Relaxed structures from a DFT study of an adlayer of atomic B on Mo(110)

They can include metastable forms and reference structures, such as a clean host or a free molecule. Learned potentials proposed many of the starting structures, and made any amorphous part.

A slab (B25Mo64), relaxed in rev-vdW-DF2 with the first 32 atoms held:
89
Lattice="10.9074 0 0 -3.6358 10.2836 0 0 0 22.5" pbc="T T F"
Mo 0 0 6
Mo 2.727 0 6
Mo 5.454 0 6
Mo 8.181 0 6
Mo -0.909 2.571 6
Mo 1.818 2.571 6
Mo 4.545 2.571 6
Mo 7.272 2.571 6
Mo -1.818 5.142 6
Mo 0.909 5.142 6
Mo 3.636 5.142 6
Mo 6.363 5.142 6
Mo -2.727 7.713 6
Mo 0 7.713 6
Mo 2.727 7.713 6
Mo 5.454 7.713 6
Mo 0.909 1.285 8.226
Mo 3.636 1.285 8.226
Mo 6.363 1.285 8.226
Mo 9.089 1.285 8.226
Mo 0 3.856 8.226
Mo 2.727 3.856 8.226
Mo 5.454 3.856 8.226
Mo 8.181 3.856 8.226
Mo -0.909 6.427 8.226
Mo 1.818 6.427 8.226
Mo 4.545 6.427 8.226
Mo 7.272 6.427 8.226
Mo -1.818 8.998 8.226
Mo 0.909 8.998 8.226
Mo 3.636 8.998 8.226
Mo 6.363 8.998 8.226
Mo 4.554 2.59 10.306
Mo 6.348 5.126 10.306
Mo -2.713 7.734 10.314
Mo -0.924 10.264 10.314
Mo 10.884 0.017 10.524
Mo 1.752 2.603 10.48
Mo 7.286 2.561 10.517
Mo -1.77 5.099 10.457
Mo 3.583 5.179 10.482
Mo 0.07 7.663 10.498
Mo 5.401 7.765 10.48
Mo 1.874 10.253 10.457
Mo 8.183 0.017 10.575
Mo 9.983 2.563 10.575
Mo 0.9 5.136 10.567
Mo 2.73 7.723 10.567
Mo 3.635 1.28 12.272
Mo 7.276 6.429 12.272
Mo 5.307 3.96 12.483
Mo -1.69 8.908 12.492
Mo 1.012 1.175 12.839
Mo 6.257 1.387 12.814
Mo 2.754 3.7 12.807
Mo -0.07 3.781 12.825
Mo 8.05 3.922 12.814
Mo -1.052 6.43 12.817
Mo 4.701 6.453 12.807
Mo 6.501 8.938 12.839
Mo 0.859 9.132 12.817
Mo 3.684 9.089 12.825
Mo 9.081 1.292 12.945
Mo 2.006 6.294 12.991
B 2.718 0.102 14.068
B 4.551 2.464 14.051
B 6.466 5.171 14.052
B 8.082 7.687 14.068
B 0.512 7.351 14.173
B 6.293 3.263 14.31
B -2.656 9.591 14.336
B 4.384 0.71 14.395
B 2.897 1.848 14.386
B 1.446 4.529 14.428
B 8.064 5.913 14.395
B 6.495 6.936 14.386
B 3.484 7.411 14.428
B 10.513 0.279 14.529
B 7.658 2.298 14.527
B 1.4 2.823 14.515
B -1.429 4.84 14.522
B 0.219 5.623 14.485
B 5.077 8.022 14.515
B 2.043 8.202 14.485
B 2.232 10.018 14.522
B 7.475 0.489 14.574
B -0.222 2.079 14.575
B 9.302 3.073 14.574
B 5.238 9.8 14.575

A slab (B25Mo64), relaxed in rev-vdW-DF2 with the first 32 atoms held:
89
Lattice="10.9074 0 0 -3.6358 10.2836 0 0 0 22.5" pbc="T T F"
Mo 0 0 6
Mo 2.727 0 6
Mo 5.454 0 6
Mo 8.181 0 6
Mo -0.909 2.571 6
Mo 1.818 2.571 6
Mo 4.545 2.571 6
Mo 7.272 2.571 6
Mo -1.818 5.142 6
Mo 0.909 5.142 6
Mo 3.636 5.142 6
Mo 6.363 5.142 6
Mo -2.727 7.713 6
Mo 0 7.713 6
Mo 2.727 7.713 6
Mo 5.454 7.713 6
Mo 0.909 1.285 8.226
Mo 3.636 1.285 8.226
Mo 6.363 1.285 8.226
Mo 9.089 1.285 8.226
Mo 0 3.856 8.226
Mo 2.727 3.856 8.226
Mo 5.454 3.856 8.226
Mo 8.181 3.856 8.226
Mo -0.909 6.427 8.226
Mo 1.818 6.427 8.226
Mo 4.545 6.427 8.226
Mo 7.272 6.427 8.226
Mo -1.818 8.998 8.226
Mo 0.909 8.998 8.226
Mo 3.636 8.998 8.226
Mo 6.363 8.998 8.226
Mo 4.562 2.597 10.283
Mo 6.344 5.117 10.283
Mo -2.705 7.733 10.36
Mo -0.92 10.257 10.361
Mo 7.305 2.547 10.499
Mo 1.761 2.603 10.469
Mo -1.763 5.098 10.466
Mo 0.89 5.129 10.533
Mo 3.58 5.182 10.472
Mo 0.008 7.707 10.538
Mo 2.733 7.735 10.533
Mo 5.405 7.756 10.469
Mo 1.878 10.247 10.466
Mo -0.001 0.001 10.563
Mo -0.901 2.562 10.566
Mo 4.555 10.279 10.566
Mo 3.712 1.368 12.234
Mo 7.219 6.328 12.234
Mo 5.353 3.928 12.441
Mo 1.82 6.425 12.675
Mo -1.798 8.984 12.735
Mo 9.054 1.311 12.81
Mo 6.286 1.37 12.809
Mo 2.806 3.767 12.809
Mo 8.075 3.901 12.809
Mo 4.655 6.382 12.809
Mo 1.076 1.193 12.872
Mo 0.002 3.84 12.878
Mo -1.065 6.479 12.866
Mo 6.505 8.871 12.872
Mo 3.652 9.002 12.879
Mo 0.808 9.129 12.866
B 2.886 0.208 13.967
B 8.038 7.493 13.966
B 4.626 2.507 14.061
B 6.45 5.087 14.061
B 10.432 0.336 14.293
B 4.47 0.766 14.345
B 6.313 3.249 14.31
B 3.105 5.517 14.297
B 8.04 5.814 14.345
B 0.511 7.351 14.255
B 2.954 1.899 14.356
B 6.466 6.866 14.356
B -0.194 2.05 14.536
B 7.697 2.27 14.518
B 1.446 2.857 14.48
B -1.411 4.817 14.472
B 0.245 5.644 14.512
B 5.059 7.968 14.48
B 2.032 8.172 14.512
B 5.274 9.783 14.536
B 2.259 10.008 14.472
B 7.517 0.467 14.565
B 9.337 3.04 14.565
B 1.623 4.662 14.554
B 3.416 7.199 14.554

A slab (B25Mo64), relaxed in rev-vdW-DF2 with the first 32 atoms held:
89
Lattice="10.9074 0 0 -3.6358 10.2836 0 0 0 22.5" pbc="T T F"
Mo 0 0 6
Mo 2.727 0 6
Mo 5.454 0 6
Mo 8.181 0 6
Mo -0.909 2.571 6
Mo 1.818 2.571 6
Mo 4.545 2.571 6
Mo 7.272 2.571 6
Mo -1.818 5.142 6
Mo 0.909 5.142 6
Mo 3.636 5.142 6
Mo 6.363 5.142 6
Mo -2.727 7.713 6
Mo 0 7.713 6
Mo 2.727 7.713 6
Mo 5.454 7.713 6
Mo 0.909 1.285 8.226
Mo 3.636 1.285 8.226
Mo 6.363 1.285 8.226
Mo 9.089 1.285 8.226
Mo 0 3.856 8.226
Mo 2.727 3.856 8.226
Mo 5.454 3.856 8.226
Mo 8.181 3.856 8.226
Mo -0.909 6.427 8.226
Mo 1.818 6.427 8.226
Mo 4.545 6.427 8.226
Mo 7.272 6.427 8.226
Mo -1.818 8.998 8.226
Mo 0.909 8.998 8.226
Mo 3.636 8.998 8.226
Mo 6.363 8.998 8.226
Mo 4.573 2.592 10.331
Mo -0.923 10.265 10.317
Mo 6.368 5.142 10.364
Mo 0.036 7.686 10.442
Mo 8.165 7.7 10.355
Mo -0.004 0.015 10.506
Mo -0.898 2.571 10.514
Mo 1.768 2.592 10.489
Mo 7.292 2.552 10.503
Mo -1.799 5.125 10.5
Mo 0.893 5.109 10.524
Mo 3.575 5.181 10.496
Mo 2.739 7.729 10.513
Mo 5.408 7.75 10.484
Mo 1.904 10.237 10.493
Mo 4.557 10.281 10.54
Mo 3.68 1.271 12.295
Mo 5.401 3.911 12.515
Mo 7.125 6.474 12.52
Mo -1.66 8.918 12.451
Mo 9.157 1.33 12.749
Mo 8.126 3.88 12.748
Mo 4.566 6.326 12.737
Mo 1.649 6.48 12.714
Mo 2.837 3.7 12.832
Mo -1.075 6.4 12.754
Mo 6.522 8.98 12.772
Mo 0.913 9.122 12.762
Mo 1.086 1.192 12.889
Mo 6.307 1.374 12.875
Mo 0.059 3.807 12.918
Mo 3.775 8.91 13.091
B -2.709 7.733 14.05
B 2.762 0.065 14.067
B 4.6 2.426 14.08
B 6.607 4.961 14.149
B 3.088 5.424 14.245
B 4.41 0.673 14.422
B 2.945 1.821 14.429
B 6.354 3.253 14.399
B 0.278 5.586 14.407
B 8.137 5.827 14.381
B 3.269 7.044 14.41
B -2.606 9.495 14.358
B 5.336 9.953 14.39
B 10.554 0.282 14.544
B 9.346 3.038 14.53
B -1.365 4.872 14.488
B 2.075 8.155 14.516
B 2.199 9.931 14.533
B 7.528 0.476 14.585
B -0.147 2.068 14.614
B 7.732 2.256 14.576
B 1.476 2.796 14.607
B 1.645 4.555 14.603
B 1.778 6.333 14.965
B 9.156 1.308 15.071

A slab (B25Mo64), relaxed in rev-vdW-DF2 with the first 32 atoms held:
89
Lattice="10.9074 0 0 -3.6358 10.2836 0 0 0 22.5" pbc="T T F"
Mo 0 0 6
Mo 2.727 0 6
Mo 5.454 0 6
Mo 8.181 0 6
Mo -0.909 2.571 6
Mo 1.818 2.571 6
Mo 4.545 2.571 6
Mo 7.272 2.571 6
Mo -1.818 5.142 6
Mo 0.909 5.142 6
Mo 3.636 5.142 6
Mo 6.363 5.142 6
Mo -2.727 7.713 6
Mo 0 7.713 6
Mo 2.727 7.713 6
Mo 5.454 7.713 6
Mo 0.909 1.285 8.226
Mo 3.636 1.285 8.226
Mo 6.363 1.285 8.226
Mo 9.089 1.285 8.226
Mo 0 3.856 8.226
Mo 2.727 3.856 8.226
Mo 5.454 3.856 8.226
Mo 8.181 3.856 8.226
Mo -0.909 6.427 8.226
Mo 1.818 6.427 8.226
Mo 4.545 6.427 8.226
Mo 7.272 6.427 8.226
Mo -1.818 8.998 8.226
Mo 0.909 8.998 8.226
Mo 3.636 8.998 8.226
Mo 6.363 8.998 8.226
Mo 4.574 2.599 10.343
Mo -0.917 10.257 10.323
Mo 6.364 5.148 10.375
Mo 8.167 7.7 10.37
Mo -0.001 0.017 10.508
Mo -0.908 2.578 10.511
Mo 1.766 2.582 10.475
Mo 7.28 2.566 10.492
Mo -1.807 5.136 10.498
Mo 0.884 5.104 10.504
Mo 3.594 5.161 10.461
Mo 0.042 7.677 10.459
Mo 2.724 7.741 10.527
Mo 5.411 7.757 10.475
Mo 1.9 10.244 10.488
Mo 8.182 0.006 10.554
Mo 3.675 1.251 12.296
Mo 5.375 3.962 12.543
Mo 7.127 6.484 12.531
Mo -1.655 8.923 12.47
Mo 1.734 6.31 12.625
Mo 9.156 1.353 12.731
Mo 8.119 3.895 12.726
Mo 4.529 6.412 12.716
Mo 2.824 3.681 12.832
Mo -1.065 6.428 12.825
Mo 6.525 8.987 12.781
Mo 0.893 9.094 12.824
Mo 1.079 1.179 12.856
Mo 6.297 1.393 12.862
Mo 0.046 3.827 12.877
Mo 3.768 8.938 13.027
B 2.747 0.08 14.09
B 4.593 2.434 14.07
B -2.734 7.754 14.06
B 6.628 4.967 14.164
B 3.147 5.444 14.225
B 0.613 7.316 14.319
B 4.417 0.689 14.425
B 2.933 1.836 14.406
B 6.356 3.261 14.388
B 8.142 5.821 14.385
B 3.216 7.1 14.385
B -2.617 9.515 14.369
B 5.33 9.97 14.371
B 10.546 0.303 14.531
B 1.461 2.825 14.536
B 9.346 3.051 14.517
B 1.635 4.63 14.523
B -1.379 4.84 14.498
B 0.272 5.635 14.506
B 2.25 10.021 14.54
B 7.531 0.499 14.582
B -0.146 2.084 14.583
B 7.736 2.275 14.551
B 2.038 8.245 14.6
B 9.152 1.325 15.055

A slab (B26Mo64), relaxed in rev-vdW-DF2 with the first 32 atoms held:
90
Lattice="10.9074 0 0 -3.6358 10.2836 0 0 0 22.5" pbc="T T F"
Mo 0 0 6
Mo 2.727 0 6
Mo 5.454 0 6
Mo 8.181 0 6
Mo -0.909 2.571 6
Mo 1.818 2.571 6
Mo 4.545 2.571 6
Mo 7.272 2.571 6
Mo -1.818 5.142 6
Mo 0.909 5.142 6
Mo 3.636 5.142 6
Mo 6.363 5.142 6
Mo -2.727 7.713 6
Mo 0 7.713 6
Mo 2.727 7.713 6
Mo 5.454 7.713 6
Mo 0.909 1.285 8.226
Mo 3.636 1.285 8.226
Mo 6.363 1.285 8.226
Mo 9.089 1.285 8.226
Mo 0 3.856 8.226
Mo 2.727 3.856 8.226
Mo 5.454 3.856 8.226
Mo 8.181 3.856 8.226
Mo -0.909 6.427 8.226
Mo 1.818 6.427 8.226
Mo 4.545 6.427 8.226
Mo 7.272 6.427 8.226
Mo -1.818 8.998 8.226
Mo 0.909 8.998 8.226
Mo 3.636 8.998 8.226
Mo 6.363 8.998 8.226
Mo 4.554 2.593 10.321
Mo 6.345 5.126 10.321
Mo -2.709 7.729 10.321
Mo -0.918 10.262 10.321
Mo 10.891 0.012 10.524
Mo 1.754 2.601 10.472
Mo 7.288 2.559 10.524
Mo -1.768 5.091 10.472
Mo 0.89 5.115 10.531
Mo 3.586 5.177 10.477
Mo 0.05 7.677 10.476
Mo 2.746 7.74 10.531
Mo 5.404 7.763 10.472
Mo 1.882 10.254 10.472
Mo 8.191 0.015 10.601
Mo 9.988 2.556 10.601
Mo 3.636 1.285 12.284
Mo 7.271 6.427 12.284
Mo 5.316 3.954 12.508
Mo -1.679 8.9 12.508
Mo 1.818 6.427 12.68
Mo 1.009 1.185 12.81
Mo 6.262 1.386 12.81
Mo 2.777 3.719 12.82
Mo 8.052 3.917 12.81
Mo -1.056 6.428 12.819
Mo 4.691 6.425 12.82
Mo 6.491 8.937 12.81
Mo 0.859 9.136 12.819
Mo -0.011 3.841 12.91
Mo 3.647 9.013 12.91
Mo 9.089 1.286 12.962
B 2.705 0.116 14.071
B 4.566 2.455 14.07
B 6.479 5.16 14.07
B 8.064 7.695 14.07
B 6.303 3.256 14.337
B 3.124 5.504 14.266
B 0.511 7.351 14.265
B -2.667 9.599 14.337
B 4.38 0.709 14.402
B 2.892 1.862 14.403
B 8.063 5.918 14.403
B 6.48 6.937 14.403
B 10.512 0.28 14.536
B 7.667 2.292 14.536
B 1.418 2.829 14.51
B 1.622 4.688 14.523
B -1.441 4.851 14.51
B 0.243 5.663 14.523
B 3.392 7.192 14.523
B 5.077 8.004 14.51
B 2.014 8.167 14.523
B 2.218 10.025 14.51
B 7.47 0.475 14.572
B -0.198 2.096 14.572
B 9.314 3.083 14.572
B 5.229 9.772 14.572

A slab (B26Mo64), relaxed in rev-vdW-DF2 with the first 32 atoms held:
90
Lattice="10.9074 0 0 -3.6358 10.2836 0 0 0 22.5" pbc="T T F"
Mo 0 0 6
Mo 2.727 0 6
Mo 5.454 0 6
Mo 8.181 0 6
Mo -0.909 2.571 6
Mo 1.818 2.571 6
Mo 4.545 2.571 6
Mo 7.272 2.571 6
Mo -1.818 5.142 6
Mo 0.909 5.142 6
Mo 3.636 5.142 6
Mo 6.363 5.142 6
Mo -2.727 7.713 6
Mo 0 7.713 6
Mo 2.727 7.713 6
Mo 5.454 7.713 6
Mo 0.909 1.285 8.226
Mo 3.636 1.285 8.226
Mo 6.363 1.285 8.226
Mo 9.089 1.285 8.226
Mo 0 3.856 8.226
Mo 2.727 3.856 8.226
Mo 5.454 3.856 8.226
Mo 8.181 3.856 8.226
Mo -0.909 6.427 8.226
Mo 1.818 6.427 8.226
Mo 4.545 6.427 8.226
Mo 7.272 6.427 8.226
Mo -1.818 8.998 8.226
Mo 0.909 8.998 8.226
Mo 3.636 8.998 8.226
Mo 6.363 8.998 8.226
Mo 4.558 2.587 10.318
Mo 6.352 5.124 10.318
Mo -2.717 7.729 10.308
Mo -0.921 10.269 10.308
Mo 10.889 0.013 10.522
Mo 7.304 2.548 10.538
Mo 1.757 2.605 10.478
Mo -1.757 5.089 10.488
Mo 0.9 5.114 10.527
Mo 3.573 5.186 10.495
Mo 0.04 7.684 10.455
Mo 2.75 7.73 10.527
Mo 5.401 7.759 10.478
Mo 1.889 10.244 10.488
Mo 8.201 0.006 10.596
Mo 10 2.55 10.596
Mo 3.64 1.297 12.286
Mo 7.262 6.42 12.286
Mo 5.354 3.927 12.487
Mo -1.686 8.905 12.478
Mo 1.68 6.525 12.741
Mo 1.005 1.198 12.818
Mo 6.277 1.374 12.839
Mo 2.812 3.727 12.832
Mo 8.069 3.908 12.839
Mo -1.064 6.425 12.761
Mo 4.694 6.389 12.83
Mo 6.476 8.937 12.816
Mo 0.859 9.145 12.761
Mo 9.101 1.278 12.962
Mo 0.002 3.84 12.969
Mo 3.652 9.002 12.972
B 2.711 0.105 14.049
B 4.577 2.457 14.076
B 6.481 5.15 14.076
B 8.076 7.694 14.05
B 3.113 5.512 14.234
B 6.31 3.25 14.35
B -2.66 9.592 14.318
B 4.372 0.704 14.404
B 2.91 1.856 14.425
B 8.065 5.927 14.403
B 6.491 6.921 14.426
B 1.436 2.796 14.541
B 1.646 4.684 14.527
B -1.404 4.91 14.521
B 0.257 5.642 14.452
B 3.405 7.17 14.526
B 5.115 7.997 14.54
B 2.038 8.16 14.452
B 2.175 9.971 14.521
B 10.518 0.275 14.561
B 7.466 0.464 14.601
B -0.189 2.09 14.612
B 7.68 2.282 14.569
B 9.324 3.09 14.602
B 5.239 9.765 14.612
B 1.839 6.413 14.988

A slab (B26Mo64), relaxed in rev-vdW-DF2 with the first 32 atoms held:
90
Lattice="10.9074 0 0 -3.6358 10.2836 0 0 0 22.5" pbc="T T F"
Mo 0 0 6
Mo 2.727 0 6
Mo 5.454 0 6
Mo 8.181 0 6
Mo -0.909 2.571 6
Mo 1.818 2.571 6
Mo 4.545 2.571 6
Mo 7.272 2.571 6
Mo -1.818 5.142 6
Mo 0.909 5.142 6
Mo 3.636 5.142 6
Mo 6.363 5.142 6
Mo -2.727 7.713 6
Mo 0 7.713 6
Mo 2.727 7.713 6
Mo 5.454 7.713 6
Mo 0.909 1.285 8.226
Mo 3.636 1.285 8.226
Mo 6.363 1.285 8.226
Mo 9.089 1.285 8.226
Mo 0 3.856 8.226
Mo 2.727 3.856 8.226
Mo 5.454 3.856 8.226
Mo 8.181 3.856 8.226
Mo -0.909 6.427 8.226
Mo 1.818 6.427 8.226
Mo 4.545 6.427 8.226
Mo 7.272 6.427 8.226
Mo -1.818 8.998 8.226
Mo 0.909 8.998 8.226
Mo 3.636 8.998 8.226
Mo 6.363 8.998 8.226
Mo 4.559 2.576 10.316
Mo 6.359 5.107 10.31
Mo -2.703 7.737 10.3
Mo -0.922 10.278 10.319
Mo 8.174 0.004 10.524
Mo 10.887 0.02 10.526
Mo 1.741 2.617 10.509
Mo 7.285 2.563 10.53
Mo -1.768 5.099 10.525
Mo 0.884 5.131 10.548
Mo 3.605 5.161 10.454
Mo 0.07 7.67 10.501
Mo 2.732 7.736 10.527
Mo 5.393 7.765 10.477
Mo 1.879 10.248 10.484
Mo 9.981 2.583 10.571
Mo 7.276 6.47 12.239
Mo 3.629 1.277 12.304
Mo 5.347 3.952 12.493
Mo -1.735 8.928 12.466
Mo 1.979 6.349 12.737
Mo 4.687 6.434 12.743
Mo 9.056 1.239 12.779
Mo 6.246 1.34 12.807
Mo 2.765 3.724 12.763
Mo 6.469 8.935 12.837
Mo 0.807 9.094 12.83
Mo 1.008 1.203 12.875
Mo -1.046 6.465 12.935
Mo 3.616 9.003 12.92
Mo 8.081 3.988 13.031
Mo -0.064 3.903 13.108
B 6.454 5.233 14.035
B 2.686 0.099 14.091
B 4.583 2.457 14.091
B 8.083 7.732 14.104
B 6.238 3.184 14.318
B 7.949 6.034 14.337
B 0.572 7.397 14.286
B 4.356 0.693 14.438
B 2.912 1.851 14.435
B 6.45 6.981 14.351
B -2.652 9.578 14.351
B 9.255 2.845 14.466
B 1.513 2.893 14.548
B 1.617 4.672 14.535
B 0.418 5.775 14.461
B 3.396 7.245 14.457
B 5.019 7.958 14.49
B 10.491 0.265 14.574
B 7.443 0.467 14.609
B -0.216 2.045 14.602
B 7.661 2.237 14.572
B 2.017 8.265 14.593
B 5.223 9.782 14.56
B 2.189 10.033 14.586
B 1.894 6.506 14.999
B 9.059 1.203 15.098

A slab (B26Mo64), relaxed in rev-vdW-DF2 with the first 32 atoms held:
90
Lattice="10.9074 0 0 -3.6358 10.2836 0 0 0 22.5" pbc="T T F"
Mo 0 0 6
Mo 2.727 0 6
Mo 5.454 0 6
Mo 8.181 0 6
Mo -0.909 2.571 6
Mo 1.818 2.571 6
Mo 4.545 2.571 6
Mo 7.272 2.571 6
Mo -1.818 5.142 6
Mo 0.909 5.142 6
Mo 3.636 5.142 6
Mo 6.363 5.142 6
Mo -2.727 7.713 6
Mo 0 7.713 6
Mo 2.727 7.713 6
Mo 5.454 7.713 6
Mo 0.909 1.285 8.226
Mo 3.636 1.285 8.226
Mo 6.363 1.285 8.226
Mo 9.089 1.285 8.226
Mo 0 3.856 8.226
Mo 2.727 3.856 8.226
Mo 5.454 3.856 8.226
Mo 8.181 3.856 8.226
Mo -0.909 6.427 8.226
Mo 1.818 6.427 8.226
Mo 4.545 6.427 8.226
Mo 7.272 6.427 8.226
Mo -1.818 8.998 8.226
Mo 0.909 8.998 8.226
Mo 3.636 8.998 8.226
Mo 6.363 8.998 8.226
Mo 4.551 2.585 10.322
Mo 6.351 5.101 10.321
Mo -2.701 7.732 10.305
Mo -0.918 10.275 10.325
Mo 10.895 0.013 10.508
Mo 1.744 2.612 10.498
Mo 7.284 2.562 10.532
Mo -1.781 5.089 10.522
Mo 3.594 5.167 10.472
Mo 0.058 7.678 10.483
Mo 2.744 7.734 10.525
Mo 5.402 7.762 10.464
Mo 1.88 10.253 10.469
Mo 4.549 10.281 10.526
Mo 9.991 2.578 10.584
Mo 0.888 5.12 10.56
Mo 7.254 6.467 12.235
Mo 3.642 1.296 12.304
Mo 5.34 3.957 12.527
Mo -1.722 8.905 12.468
Mo 1.88 6.474 12.663
Mo 1.019 1.189 12.849
Mo 9.062 1.232 12.764
Mo 6.257 1.356 12.774
Mo 2.777 3.733 12.813
Mo 4.68 6.417 12.812
Mo 6.483 8.922 12.826
Mo 0.823 9.107 12.833
Mo -1.042 6.413 12.935
Mo 3.631 8.999 12.875
Mo 8.061 3.972 13.049
Mo -0.061 3.898 13.062
B 6.456 5.239 14.046
B 2.69 0.087 14.079
B 4.596 2.432 14.12
B 8.087 7.714 14.09
B 0.535 7.379 14.25
B 6.239 3.145 14.336
B 3.109 5.504 14.33
B 7.953 6.019 14.327
B 6.453 6.99 14.35
B -2.649 9.574 14.332
B 4.367 0.669 14.417
B 2.9 1.831 14.433
B 0.463 5.725 14.407
B 10.493 0.253 14.549
B 1.455 2.806 14.537
B 9.261 2.836 14.459
B 5.042 7.999 14.504
B 2.049 8.178 14.513
B 2.202 9.995 14.517
B 7.448 0.448 14.573
B -0.211 2.032 14.592
B 7.67 2.212 14.565
B 1.671 4.609 14.591
B 3.429 7.195 14.561
B 5.23 9.773 14.552
B 9.065 1.189 15.085
